Relaxed structures: Fm-3m NaF(100) on Pm-3m Ca3PN(100)

9 cells of NaF(100) on 4 of Ca3PN(100), with [01-1] along [001]; the film is strained by −2.6% and −2.6% in the plane and +1.1% along its normal. The learned potential PET-MAD placed the film on the substrate, for up to three pairs of terminations. DFT then relaxed up to 6 Å on each side of the interface, with the rest of the substrate held and the rest of the film rigid, and the same atoms of each slab alone.

The interface (60 Ca, 72 F, 20 N, 72 Na and 20 P atoms), relaxed in r2SCAN+rVV10:
244
Lattice="0 9.3948 0 -9.3948 0 0 0 0 56" pbc="T T F"
Ca -3.041 -0.001 7.013
Ca -3.041 4.697 7.013
N -2.438 2.343 7.107
N -2.438 7.041 7.107
Ca -0.342 2.348 7.476
Ca -0.342 7.045 7.476
P -9.216 0.001 9.283
Ca -6.713 2.347 9.298
Ca -3.012 2.346 9.303
P -9.216 4.698 9.283
Ca -6.713 7.044 9.298
Ca -3.012 7.044 9.303
P -4.734 4.694 9.586
P -4.734 9.392 9.586
Ca -0.01 2.345 11.391
Ca -0.01 7.043 11.391
N -7.024 2.346 11.561
N -2.355 2.347 11.607
Ca -7.08 4.695 11.587
Ca -2.278 4.695 11.568
N -7.024 7.044 11.561
N -2.355 7.044 11.607
Ca -7.08 9.393 11.587
Ca -2.278 9.392 11.568
Ca -4.696 2.343 11.872
Ca -4.696 7.04 11.872
P -4.697 0 13.942
P 0 0 13.942
Ca -7.046 2.349 13.942
Ca -2.349 2.349 13.942
P -4.697 4.697 13.942
P 0 4.697 13.942
Ca -7.046 7.046 13.942
Ca -2.349 7.046 13.942
Ca -7.046 0 16.291
Ca -2.349 0 16.291
N -7.046 2.349 16.291
Ca -4.697 2.349 16.291
N -2.349 2.349 16.291
Ca 0 2.349 16.291
Ca -7.046 4.697 16.291
Ca -2.349 4.697 16.291
N -7.046 7.046 16.291
Ca -4.697 7.046 16.291
N -2.349 7.046 16.291
Ca 0 7.046 16.291
P -4.697 0 18.64
P 0 0 18.64
Ca -7.046 2.349 18.64
Ca -2.349 2.349 18.64
P -4.697 4.697 18.64
P 0 4.697 18.64
Ca -7.046 7.046 18.64
Ca -2.349 7.046 18.64
Ca -7.046 0 20.989
Ca -2.349 0 20.989
N -7.046 2.349 20.989
Ca -4.697 2.349 20.989
N -2.349 2.349 20.989
Ca 0 2.349 20.989
Ca -7.046 4.697 20.989
Ca -2.349 4.697 20.989
N -7.046 7.046 20.989
Ca -4.697 7.046 20.989
N -2.349 7.046 20.989
Ca 0 7.046 20.989
P -4.697 0 23.337
P 0 0 23.337
Ca -7.046 2.349 23.337
Ca -2.349 2.349 23.337
P -4.697 4.697 23.337
P 0 4.697 23.337
Ca -7.046 7.046 23.337
Ca -2.349 7.046 23.337
Ca -0.009 1.956 25.499
Ca -0.013 7.439 25.483
Ca -7.435 4.695 25.595
N -2.336 2.348 25.74
N -7.056 2.361 25.712
Ca -2.019 4.697 25.653
N -7.049 7.039 25.688
N -2.336 7.051 25.733
Ca -6.641 0.007 25.796
Ca -2.728 0.003 25.786
Ca -4.713 2.721 25.906
Ca -4.71 6.675 25.88
P -0.046 0 27.751
P -0.028 4.709 27.797
Ca -7.635 2.378 28.049
Ca -2.05 2.409 28.014
Ca -7.624 7.034 27.978
Ca -2.05 6.988 28.003
P -4.609 0.009 28.148
P -4.314 4.705 28.185
Ca -5.002 2.407 29.988
Ca -4.995 6.988 29.983
N -7.123 7.036 30.198
Ca -7.678 9.343 30.183
N -7.127 2.391 30.302
Ca -7.844 4.783 30.292
F -4.701 2.537 32.397
F -4.835 5.738 32.465
Na -0.106 7.225 32.484
F -8.037 8.965 32.55
Na -3.246 4.183 32.592
F -8.056 5.45 32.649
Na -6.581 7.208 32.572
F -4.89 8.771 32.604
Na -3.257 0.895 32.687
Na -6.481 1.167 32.675
Na -0.201 1.083 32.784
F -1.814 2.538 32.803
Na -6.405 3.963 32.772
F -1.697 5.703 32.779
Na -3.241 7.265 32.84
F -1.675 8.794 32.777
Na -0.262 4.029 32.951
F -8.075 2.586 33.175
F -3.327 0.953 35.042
F -3.329 4.137 35.005
Na -8.014 5.641 35.029
Na -4.884 5.7 35.031
F -6.471 7.234 34.956
F -0.137 7.241 35.01
Na -8.011 8.844 34.987
Na -4.906 8.799 34.998
F -6.409 0.995 35.059
F -0.199 0.979 35.144
Na -4.841 2.541 35.079
Na -1.772 2.539 35.093
F -6.389 4.112 35.078
Na -1.736 5.703 35.078
F -3.325 7.253 35.079
Na -1.717 8.797 35.066
F -0.217 4.12 35.198
Na -8.013 2.549 35.265
Na -6.437 0.976 37.399
Na -3.318 0.967 37.384
Na -0.191 0.977 37.417
F -4.872 2.55 37.387
F -1.767 2.548 37.404
Na -6.434 4.123 37.408
Na -3.316 4.128 37.381
Na -0.195 4.122 37.437
F -8.004 5.678 37.381
F -4.882 5.691 37.374
F -1.756 5.695 37.397
Na -6.454 7.249 37.361
Na -0.17 7.248 37.367
Na -3.32 7.253 37.398
F -8.005 8.817 37.37
F -4.888 8.805 37.371
F -1.749 8.802 37.395
F -8.004 2.551 37.466
F -6.448 0.985 39.71
F -3.317 0.985 39.71
F -0.185 0.985 39.71
Na -8.014 2.551 39.71
Na -4.882 2.551 39.71
Na -1.751 2.551 39.71
F -6.448 4.117 39.71
F -3.317 4.117 39.71
F -0.185 4.117 39.71
Na -8.014 5.683 39.71
Na -4.882 5.683 39.71
Na -1.751 5.683 39.71
F -6.448 7.248 39.71
F -3.317 7.248 39.71
F -0.185 7.248 39.71
Na -8.014 8.814 39.71
Na -4.882 8.814 39.71
Na -1.751 8.814 39.71
Na -6.448 0.985 42.007
Na -3.317 0.985 42.007
Na -0.185 0.985 42.007
F -8.014 2.551 42.007
F -4.882 2.551 42.007
F -1.751 2.551 42.007
Na -6.448 4.117 42.007
Na -3.317 4.117 42.007
Na -0.185 4.117 42.007
F -8.014 5.683 42.007
F -4.882 5.683 42.007
F -1.751 5.683 42.007
Na -6.448 7.248 42.007
Na -3.317 7.248 42.007
Na -0.185 7.248 42.007
F -8.014 8.814 42.007
F -4.882 8.814 42.007
F -1.751 8.814 42.007
F -6.448 0.985 44.305
F -3.317 0.985 44.305
F -0.185 0.985 44.305
Na -8.014 2.551 44.305
Na -4.882 2.551 44.305
Na -1.751 2.551 44.305
F -6.448 4.117 44.305
F -3.317 4.117 44.305
F -0.185 4.117 44.305
Na -8.014 5.683 44.305
Na -4.882 5.683 44.305
Na -1.751 5.683 44.305
F -6.448 7.248 44.305
F -3.317 7.248 44.305
F -0.185 7.248 44.305
Na -8.014 8.814 44.305
Na -4.882 8.814 44.305
Na -1.751 8.814 44.305
Na -6.442 0.988 46.619
Na -3.311 0.988 46.619
Na -0.179 0.988 46.619
F -8.006 2.555 46.611
F -4.875 2.555 46.611
F -1.743 2.555 46.611
Na -6.442 4.12 46.619
Na -3.311 4.12 46.619
Na -0.179 4.12 46.619
F -8.006 5.686 46.611
F -4.875 5.686 46.611
F -1.743 5.686 46.611
Na -6.442 7.252 46.619
Na -3.311 7.252 46.619
Na -0.179 7.252 46.619
F -8.006 8.818 46.611
F -4.875 8.818 46.611
F -1.743 8.818 46.611
Na -8.013 2.548 48.911
Na -4.881 2.548 48.911
Na -1.75 2.548 48.911
Na -8.013 5.68 48.911
Na -4.881 5.68 48.911
Na -1.75 5.68 48.911
Na -8.013 8.812 48.911
Na -4.881 8.812 48.911
Na -1.75 8.812 48.911
F -6.446 0.983 48.953
F -3.314 0.983 48.953
F -0.183 0.983 48.953
F -6.446 4.115 48.953
F -3.314 4.115 48.953
F -0.183 4.115 48.953
F -6.446 7.247 48.953
F -3.314 7.247 48.953
F -0.183 7.247 48.953

The strained slab of Fm-3m NaF(100) alone (72 F and 72 Na atoms), relaxed in r2SCAN+rVV10:
144
Lattice="0 9.3948 0 -9.3948 0 0 0 0 30.24" pbc="T T F"
F -8.032 2.562 7.036
F -4.901 2.562 7.034
F -1.769 2.562 7.035
Na -3.336 4.128 7.05
F -8.032 5.694 7.035
F -4.9 5.694 7.034
F -1.769 5.693 7.036
Na -6.467 7.26 7.049
F -8.033 8.825 7.034
F -4.901 8.825 7.035
F -1.769 8.826 7.036
Na -6.467 0.996 7.051
Na -3.335 0.997 7.051
Na -0.204 0.997 7.052
Na -6.466 4.129 7.05
Na -0.203 4.128 7.053
Na -3.334 7.259 7.056
Na -0.204 7.259 7.051
F -6.468 0.997 9.358
F -3.336 0.997 9.358
F -0.204 0.997 9.358
Na -8.033 2.562 9.352
Na -4.902 2.562 9.353
Na -1.771 2.563 9.354
F -6.467 4.129 9.358
F -3.336 4.128 9.358
F -0.204 4.128 9.359
Na -8.034 5.694 9.355
Na -4.902 5.694 9.353
Na -1.77 5.693 9.354
F -6.468 7.26 9.357
F -3.336 7.26 9.358
F -0.205 7.26 9.358
Na -8.034 8.825 9.353
Na -4.902 8.825 9.353
Na -1.771 8.826 9.355
Na -6.468 0.997 11.668
Na -3.336 0.998 11.669
Na -0.204 0.998 11.668
F -8.033 2.564 11.668
F -4.901 2.563 11.669
F -1.77 2.563 11.669
Na -6.467 4.129 11.668
Na -3.336 4.129 11.669
Na -0.204 4.129 11.669
F -8.033 5.695 11.669
F -4.901 5.695 11.668
F -1.77 5.695 11.669
Na -6.467 7.261 11.668
Na -3.335 7.261 11.668
Na -0.204 7.261 11.67
F -8.033 8.827 11.669
F -4.901 8.827 11.668
F -1.77 8.827 11.669
F -6.467 0.999 13.979
F -3.335 0.999 13.979
F -0.203 0.999 13.979
Na -8.032 2.565 13.979
Na -4.901 2.565 13.979
Na -1.769 2.565 13.979
F -6.467 4.13 13.979
F -3.335 4.13 13.979
F -0.203 4.13 13.979
Na -8.032 5.696 13.979
Na -4.901 5.696 13.979
Na -1.769 5.696 13.979
F -6.467 7.262 13.979
F -3.335 7.262 13.979
F -0.203 7.262 13.979
Na -8.032 8.828 13.979
Na -4.901 8.828 13.979
Na -1.769 8.828 13.979
Na -6.467 0.999 16.277
Na -3.335 0.999 16.277
Na -0.203 0.999 16.277
F -8.032 2.565 16.277
F -4.901 2.565 16.277
F -1.769 2.565 16.277
Na -6.467 4.13 16.277
Na -3.335 4.13 16.277
Na -0.203 4.13 16.277
F -8.032 5.696 16.277
F -4.901 5.696 16.277
F -1.769 5.696 16.277
Na -6.467 7.262 16.277
Na -3.335 7.262 16.277
Na -0.203 7.262 16.277
F -8.032 8.828 16.277
F -4.901 8.828 16.277
F -1.769 8.828 16.277
F -6.467 0.999 18.575
F -3.335 0.999 18.575
F -0.203 0.999 18.575
Na -8.032 2.565 18.575
Na -4.901 2.565 18.575
Na -1.769 2.565 18.575
F -6.467 4.13 18.575
F -3.335 4.13 18.575
F -0.203 4.13 18.575
Na -8.032 5.696 18.575
Na -4.901 5.696 18.575
Na -1.769 5.696 18.575
F -6.467 7.262 18.575
F -3.335 7.262 18.575
F -0.203 7.262 18.575
Na -8.032 8.828 18.575
Na -4.901 8.828 18.575
Na -1.769 8.828 18.575
Na -6.461 1.002 20.889
Na -3.329 1.002 20.889
Na -0.197 1.002 20.889
F -8.025 2.569 20.881
F -4.893 2.569 20.881
F -1.762 2.569 20.881
Na -6.461 4.134 20.889
Na -3.329 4.134 20.889
Na -0.197 4.134 20.889
F -8.025 5.7 20.881
F -4.893 5.7 20.881
F -1.762 5.7 20.881
Na -6.461 7.265 20.889
Na -3.329 7.265 20.889
Na -0.197 7.265 20.889
F -8.025 8.832 20.881
F -4.893 8.832 20.881
F -1.762 8.832 20.881
F -6.465 0.997 23.223
F -3.333 0.997 23.223
F -0.201 0.997 23.223
Na -8.031 2.562 23.18
Na -4.9 2.562 23.18
Na -1.768 2.562 23.18
F -6.465 4.129 23.223
F -3.333 4.129 23.223
F -0.201 4.129 23.223
Na -8.031 5.694 23.18
Na -4.9 5.694 23.18
Na -1.768 5.694 23.18
F -6.465 7.26 23.223
F -3.333 7.26 23.223
F -0.201 7.26 23.223
Na -8.031 8.825 23.18
Na -4.9 8.825 23.18
Na -1.768 8.825 23.18

The interface (60 Ca, 72 F, 20 N, 72 Na and 20 P atoms), relaxed in r2SCAN+rVV10:
244
Lattice="0 9.3948 0 -9.3948 0 0 0 0 56" pbc="T T F"
Ca -1.992 2.349 6.995
Ca -1.992 7.046 6.995
P -0.387 4.691 7.36
P -0.387 9.389 7.36
Ca -7.16 4.694 8.638
Ca -7.16 9.392 8.638
Ca -9.29 2.343 9.116
Ca -9.29 7.04 9.116
N -6.971 2.348 9.286
N -2.506 2.345 9.25
N -6.971 7.045 9.286
N -2.506 7.042 9.25
Ca -2.227 4.695 9.517
Ca -2.227 9.392 9.517
Ca -4.748 2.348 9.848
Ca -4.748 7.046 9.848
Ca -7.264 2.348 11.594
Ca -7.264 7.045 11.594
Ca -2.212 2.346 11.691
Ca -2.212 7.043 11.691
P -4.595 0.002 11.77
P -0.056 0.003 11.798
P -4.595 4.7 11.77
P -0.056 4.7 11.798
Ca -7.046 0 13.996
Ca -2.349 0 13.996
N -7.046 2.349 13.996
Ca -4.697 2.349 13.996
N -2.349 2.349 13.996
Ca 0 2.349 13.996
Ca -7.046 4.697 13.996
Ca -2.349 4.697 13.996
N -7.046 7.046 13.996
Ca -4.697 7.046 13.996
N -2.349 7.046 13.996
Ca 0 7.046 13.996
P -4.697 0 16.345
P 0 0 16.345
Ca -7.046 2.349 16.345
Ca -2.349 2.349 16.345
P -4.697 4.697 16.345
P 0 4.697 16.345
Ca -7.046 7.046 16.345
Ca -2.349 7.046 16.345
Ca -7.046 0 18.693
Ca -2.349 0 18.693
N -7.046 2.349 18.693
Ca -4.697 2.349 18.693
N -2.349 2.349 18.693
Ca 0 2.349 18.693
Ca -7.046 4.697 18.693
Ca -2.349 4.697 18.693
N -7.046 7.046 18.693
Ca -4.697 7.046 18.693
N -2.349 7.046 18.693
Ca 0 7.046 18.693
P -4.697 0 21.042
P 0 0 21.042
Ca -7.046 2.349 21.042
Ca -2.349 2.349 21.042
P -4.697 4.697 21.042
P 0 4.697 21.042
Ca -7.046 7.046 21.042
Ca -2.349 7.046 21.042
Ca -7.046 0 23.391
Ca -2.349 0 23.391
N -7.046 2.349 23.391
Ca -4.697 2.349 23.391
N -2.349 2.349 23.391
Ca 0 2.349 23.391
Ca -7.046 4.697 23.391
Ca -2.349 4.697 23.391
N -7.046 7.046 23.391
Ca -4.697 7.046 23.391
N -2.349 7.046 23.391
Ca 0 7.046 23.391
P -4.718 -0.001 25.624
P -4.766 4.697 25.649
Ca -6.916 2.392 25.698
P -9.29 4.695 25.67
Ca -6.917 6.999 25.698
P -9.298 9.392 25.669
Ca -2.573 2.413 25.767
Ca -2.572 6.982 25.766
Ca -0.055 2.318 27.587
Ca -0.054 7.07 27.589
Ca -6.874 9.391 27.797
Ca -6.967 4.694 27.968
N -2.299 2.378 28.058
N -2.298 7.012 28.058
N -7.202 2.331 28.165
N -7.2 7.056 28.165
Ca -4.634 2.407 28.314
Ca -4.633 6.979 28.313
Ca -2.568 9.392 28.386
Ca -2.478 4.694 28.644
P -5.021 9.391 29.912
P -5.092 4.691 30.084
Ca -6.767 2.18 30.465
Ca -6.759 7.2 30.468
F -8.34 1.649 32.174
F -8.341 7.691 32.179
Na -3.856 3.164 32.452
Na -3.857 6.164 32.464
Na -3.869 9.363 32.529
Na -0.692 9.361 32.58
Na -0.7 3.091 32.741
Na -0.699 6.238 32.746
F -2.231 1.532 32.787
F -5.534 1.671 32.822
F -2.205 4.664 32.77
F -5.539 7.665 32.806
F -2.233 7.795 32.789
Na -6.897 9.37 32.818
F -8.55 4.663 32.942
Na -6.936 3.248 33.176
Na -6.931 6.075 33.158
F -5.338 4.66 33.283
F -0.635 9.36 34.988
Na -2.288 1.516 35.052
Na -5.365 1.556 35.148
F -0.681 3.063 35.121
Na -2.302 4.662 35.052
F -0.682 6.261 35.123
Na -5.367 7.769 35.142
Na -2.288 7.809 35.054
F -6.997 9.361 35.088
F -3.859 9.359 35.11
Na -8.542 1.525 35.301
F -7.007 3.086 35.328
F -3.803 3.071 35.283
Na -8.585 4.663 35.268
F -7.005 6.237 35.317
F -3.805 6.254 35.276
Na -8.54 7.798 35.293
Na -5.325 4.661 35.389
F -8.546 1.513 37.531
F -5.41 1.523 37.51
F -2.258 1.509 37.488
Na -3.817 3.082 37.525
Na -0.732 3.093 37.497
F -8.554 4.661 37.539
F -2.263 4.662 37.511
Na -3.817 6.24 37.522
Na -0.731 6.23 37.497
F -8.545 7.809 37.527
F -5.411 7.799 37.507
F -2.258 7.812 37.488
Na -6.954 9.359 37.519
Na -3.837 9.358 37.462
Na -0.725 9.358 37.519
Na -6.969 3.094 37.572
F -5.4 4.662 37.6
Na -6.97 6.228 37.568
Na -8.539 1.529 39.836
Na -5.407 1.529 39.836
Na -2.276 1.529 39.836
F -6.973 3.095 39.836
F -3.841 3.095 39.836
F -0.71 3.095 39.836
Na -8.539 4.661 39.836
Na -5.407 4.661 39.836
Na -2.276 4.661 39.836
F -6.973 6.227 39.836
F -3.841 6.227 39.836
F -0.71 6.227 39.836
Na -8.539 7.793 39.836
Na -5.407 7.793 39.836
Na -2.276 7.793 39.836
F -6.973 9.358 39.836
F -3.841 9.358 39.836
F -0.71 9.358 39.836
F -8.539 1.529 42.133
F -5.407 1.529 42.133
F -2.276 1.529 42.133
Na -6.973 3.095 42.133
Na -3.841 3.095 42.133
Na -0.71 3.095 42.133
F -8.539 4.661 42.133
F -5.407 4.661 42.133
F -2.276 4.661 42.133
Na -6.973 6.227 42.133
Na -3.841 6.227 42.133
Na -0.71 6.227 42.133
F -8.539 7.793 42.133
F -5.407 7.793 42.133
F -2.276 7.793 42.133
Na -6.973 9.358 42.133
Na -3.841 9.358 42.133
Na -0.71 9.358 42.133
Na -8.539 1.529 44.431
Na -5.407 1.529 44.431
Na -2.276 1.529 44.431
F -6.973 3.095 44.431
F -3.841 3.095 44.431
F -0.71 3.095 44.431
Na -8.539 4.661 44.431
Na -5.407 4.661 44.431
Na -2.276 4.661 44.431
F -6.973 6.227 44.431
F -3.841 6.227 44.431
F -0.71 6.227 44.431
Na -8.539 7.793 44.431
Na -5.407 7.793 44.431
Na -2.276 7.793 44.431
F -6.973 9.358 44.431
F -3.841 9.358 44.431
F -0.71 9.358 44.431
F -8.531 1.533 46.737
F -5.4 1.533 46.737
F -2.268 1.533 46.737
Na -6.967 3.098 46.745
Na -3.835 3.098 46.745
Na -0.704 3.098 46.745
F -8.531 4.665 46.737
F -5.4 4.665 46.737
F -2.268 4.665 46.737
Na -6.967 6.23 46.745
Na -3.835 6.23 46.745
Na -0.704 6.23 46.745
F -8.531 7.796 46.737
F -5.4 7.796 46.737
F -2.268 7.796 46.737
Na -6.967 9.362 46.745
Na -3.835 9.362 46.745
Na -0.704 9.362 46.745
Na -8.538 1.527 49.037
Na -5.406 1.527 49.037
Na -2.275 1.527 49.037
Na -8.538 4.658 49.037
Na -5.406 4.658 49.037
Na -2.275 4.658 49.037
Na -8.538 7.79 49.037
Na -5.406 7.79 49.037
Na -2.275 7.79 49.037
F -6.971 3.093 49.079
F -3.839 3.093 49.079
F -0.708 3.093 49.079
F -6.971 6.225 49.079
F -3.839 6.225 49.079
F -0.708 6.225 49.079
F -6.971 9.357 49.079
F -3.839 9.357 49.079
F -0.708 9.357 49.079
